Relaxed structures: R-3m CdCl2(0001) on P42/mnm MnF2(100)

5 cells of CdCl2(0001) on 4 of MnF2(100), with [10-10] along [001]; the film is strained by +0.7% and −1.1% in the plane and +0.4% along its normal. The learned potential PET-MAD placed the film on the substrate, for up to three pairs of terminations. DFT then relaxed up to 6 Å on each side of the interface, with the rest of the substrate held and the rest of the film rigid, and the same atoms of each slab alone.

The interface (20 Cd, 40 Cl, 64 F and 32 Mn atoms), relaxed in r2SCAN+rVV10:
156
Lattice="-6.5793 0 0 -3.2897 -9.6708 0 0 0 56" pbc="T T F"
F -6.579 -8.201 7.256
F -3.29 -8.201 7.256
F -6.579 -3.366 7.256
F -3.29 -3.366 7.256
Mn -8.224 -7.253 8.205
Mn -4.934 -7.253 8.205
Mn -4.934 -2.418 8.205
Mn -1.645 -2.418 8.205
F -6.579 -6.305 9.153
F -3.29 -6.305 9.153
F -6.579 -1.47 9.153
F -3.29 -1.47 9.153
F -8.224 -8.723 9.674
F -4.934 -8.723 9.674
F -4.934 -3.887 9.674
F -1.645 -3.887 9.674
Mn -6.579 -4.835 10.622
Mn -3.29 -4.835 10.622
Mn -3.29 0 10.622
Mn 0 0 10.622
F -8.224 -5.784 11.57
F -4.934 -5.784 11.57
F -4.934 -0.948 11.57
F -1.645 -0.948 11.57
F -6.579 -8.201 12.092
F -3.29 -8.201 12.092
F -6.579 -3.366 12.092
F -3.29 -3.366 12.092
Mn -8.224 -7.253 13.04
Mn -4.934 -7.253 13.04
Mn -4.934 -2.418 13.04
Mn -1.645 -2.418 13.04
F -6.579 -6.305 13.988
F -3.29 -6.305 13.988
F -6.579 -1.47 13.988
F -3.29 -1.47 13.988
F -8.224 -8.723 14.51
F -4.934 -8.723 14.51
F -4.934 -3.887 14.51
F -1.645 -3.887 14.51
Mn -6.579 -4.835 15.458
Mn -3.29 -4.835 15.458
Mn -3.29 0 15.458
Mn 0 0 15.458
F -8.224 -5.784 16.406
F -4.934 -5.784 16.406
F -4.934 -0.948 16.406
F -1.645 -0.948 16.406
F -6.579 -8.201 16.927
F -3.29 -8.201 16.927
F -6.579 -3.366 16.927
F -3.29 -3.366 16.927
Mn -8.224 -7.253 17.875
Mn -4.934 -7.253 17.875
Mn -4.934 -2.418 17.875
Mn -1.645 -2.418 17.875
F -6.579 -6.305 18.823
F -3.29 -6.305 18.823
F -6.579 -1.47 18.823
F -3.29 -1.47 18.823
F -8.224 -8.723 19.345
F -4.934 -8.723 19.345
F -4.934 -3.887 19.345
F -1.645 -3.887 19.345
Mn -6.579 -4.835 20.293
Mn -3.29 -4.835 20.293
Mn -3.29 0 20.293
Mn 0 0 20.293
F -8.224 -5.799 21.235
F -4.935 -5.799 21.234
F -4.933 -0.965 21.235
F -1.646 -0.963 21.236
F -6.581 -8.221 21.783
F -3.288 -8.225 21.786
F -6.58 -3.387 21.782
F -3.288 -3.39 21.787
Mn -8.225 -7.261 22.719
Mn -4.933 -7.263 22.715
Mn -4.934 -2.429 22.716
Mn -1.644 -2.427 22.718
F -6.576 -6.279 23.621
F -3.292 -6.264 23.609
F -6.577 -1.433 23.606
F -3.29 -1.44 23.622
F -8.222 -8.649 24.276
F -4.935 -8.647 24.275
F -4.948 -3.816 24.276
F -1.63 -3.812 24.28
Mn -3.288 -4.88 25.144
Mn -6.577 -0.065 25.141
Mn -6.578 -4.922 25.166
Mn -3.29 -0.063 25.161
F -8.242 -5.692 26.003
F -4.914 -5.663 26.037
F -4.94 -0.842 26.022
F -1.639 -0.837 26.013
Cl -6.584 -9.286 28.343
Cl -3.283 -7.467 28.317
Cl -3.262 -3.561 28.282
Cl -6.623 -1.673 28.412
Cl -6.628 -5.449 28.455
Cd -4.383 -5.492 29.711
Cd -4.392 -1.625 29.696
Cd -4.387 -9.353 29.792
Cd -7.699 -7.419 29.838
Cd -7.689 -3.546 29.916
Cl -8.766 -9.377 31.218
Cl -5.465 -7.416 31.218
Cl -2.252 -5.496 31.247
Cl -5.42 -3.55 31.226
Cl -2.25 -1.595 31.222
Cl -4.438 -9.355 34.174
Cl -7.728 -7.421 34.174
Cl -4.438 -5.487 34.174
Cl -7.728 -3.552 34.174
Cl -4.438 -1.618 34.174
Cd -8.825 -9.355 35.619
Cd -5.535 -7.421 35.619
Cd -2.245 -5.487 35.619
Cd -5.535 -3.552 35.619
Cd -2.245 -1.618 35.619
Cl -6.631 -9.355 37.065
Cl -3.342 -7.421 37.065
Cl -6.631 -5.487 37.065
Cl -3.342 -3.552 37.065
Cl -6.631 -1.618 37.065
Cl -8.825 -9.355 39.991
Cl -5.535 -7.421 39.991
Cl -2.245 -5.487 39.991
Cl -5.535 -3.552 39.991
Cl -2.245 -1.618 39.991
Cd -6.631 -9.355 41.436
Cd -3.342 -7.421 41.436
Cd -6.631 -5.487 41.436
Cd -3.342 -3.552 41.436
Cd -6.631 -1.618 41.436
Cl -4.438 -9.355 42.882
Cl -7.728 -7.421 42.882
Cl -4.438 -5.487 42.882
Cl -7.728 -3.552 42.882
Cl -4.438 -1.618 42.882
Cl -6.671 -9.36 45.848
Cl -3.381 -7.425 45.848
Cl -6.671 -5.491 45.848
Cl -3.381 -3.557 45.848
Cl -6.671 -1.623 45.848
Cd -4.472 -9.359 47.286
Cd -7.761 -7.425 47.286
Cd -4.472 -5.491 47.286
Cd -7.761 -3.557 47.286
Cd -4.472 -1.622 47.286
Cl -8.855 -9.36 48.73
Cl -5.566 -7.426 48.73
Cl -2.276 -5.492 48.73
Cl -5.566 -3.558 48.73
Cl -2.276 -1.624 48.73

The strained slab of R-3m CdCl2(0001) alone (20 Cd and 40 Cl atoms), relaxed in r2SCAN+rVV10:
60
Lattice="-6.5793 0 0 -3.2897 -9.6708 0 0 0 33.6" pbc="T T F"
Cl -6.604 -9.368 6.599
Cl -3.313 -7.436 6.602
Cl -6.606 -5.499 6.599
Cl -3.313 -3.565 6.6
Cl -6.606 -1.633 6.601
Cd -4.408 -9.369 8.047
Cd -7.696 -7.435 8.048
Cd -4.407 -5.5 8.042
Cd -4.407 -1.632 8.043
Cd -7.699 -3.567 8.052
Cl -8.79 -9.37 9.486
Cl -5.498 -7.434 9.486
Cl -2.211 -5.504 9.49
Cl -5.501 -3.568 9.484
Cl -2.21 -1.633 9.49
Cl -4.434 -9.37 12.445
Cl -7.723 -7.436 12.445
Cl -4.434 -5.502 12.445
Cl -7.723 -3.567 12.445
Cl -4.434 -1.633 12.445
Cd -8.82 -9.37 13.89
Cd -5.53 -7.436 13.89
Cd -2.24 -5.502 13.89
Cd -5.53 -3.567 13.89
Cd -2.24 -1.633 13.89
Cl -6.627 -9.37 15.336
Cl -3.337 -7.436 15.336
Cl -6.627 -5.502 15.336
Cl -3.337 -3.567 15.336
Cl -6.627 -1.633 15.336
Cl -8.82 -9.37 18.262
Cl -5.53 -7.436 18.262
Cl -2.24 -5.502 18.262
Cl -5.53 -3.567 18.262
Cl -2.24 -1.633 18.262
Cd -6.627 -9.37 19.707
Cd -3.337 -7.436 19.707
Cd -6.627 -5.502 19.707
Cd -3.337 -3.567 19.707
Cd -6.627 -1.633 19.707
Cl -4.434 -9.37 21.153
Cl -7.723 -7.436 21.153
Cl -4.434 -5.502 21.153
Cl -7.723 -3.567 21.153
Cl -4.434 -1.633 21.153
Cl -6.666 -9.374 24.119
Cl -3.377 -7.44 24.119
Cl -6.666 -5.506 24.119
Cl -3.377 -3.572 24.119
Cl -6.666 -1.638 24.119
Cd -4.467 -9.374 25.557
Cd -7.757 -7.44 25.557
Cd -4.467 -5.506 25.557
Cd -7.757 -3.572 25.557
Cd -4.467 -1.637 25.557
Cl -8.851 -9.375 27.001
Cl -5.561 -7.441 27.001
Cl -2.272 -5.507 27.001
Cl -5.561 -3.573 27.001
Cl -2.272 -1.639 27.001
